Relaxed structures from a DFT study of the gas-phase abstraction Ru(cymene)(chd) + OH → Ru(cyclo[C(C(CH3)2)CHCHC(CH3)CHCH])(chd) + H2O; chd: 1,3-cyclohexadiene, cymene: p-cymene

They can include metastable forms and fragments. Learned potentials proposed many of the starting structures.

The reactants' complex (16 C, 23 H, 1 O and 1 Ru atoms, doublet), relaxed in ωB97X-D3(BJ):
41
pbc="F F F"
Ru 0.607 -0.638 1.036
C -4 0.128 0.911
H -4.289 0.534 1.891
H -3.947 -0.97 1.009
H -4.801 0.356 0.191
C -2.675 0.685 0.452
C -1.721 1.13 1.371
H -1.958 1.134 2.439
C -0.473 1.625 0.946
H 0.224 2.046 1.675
C -0.127 1.628 -0.419
C 1.191 2.236 -0.879
H 1.824 2.312 0.019
C 0.953 3.647 -1.436
H 1.908 4.124 -1.706
H 0.446 4.286 -0.696
H 0.322 3.614 -2.341
C 1.934 1.355 -1.887
H 2.141 0.362 -1.46
H 2.896 1.817 -2.159
H 1.359 1.218 -2.818
C -1.097 1.18 -1.336
H -0.874 1.2 -2.407
C -2.345 0.736 -0.912
H -3.079 0.405 -1.654
C -0.724 -2.068 0.182
H -1.737 -1.8 -0.122
C -0.404 -2.392 1.531
H -1.172 -2.394 2.31
C 1.002 -2.53 1.812
H 1.279 -2.634 2.867
C 1.868 -3.303 0.82
H 1.66 -4.384 0.917
H 2.93 -3.17 1.08
C 1.6 -2.818 -0.619
H 2.485 -2.294 -1.018
H 1.411 -3.666 -1.301
C 0.419 -1.858 -0.653
H 0.225 -1.39 -1.625
O 2.004 0.513 1.788
H 2.733 0.038 2.2
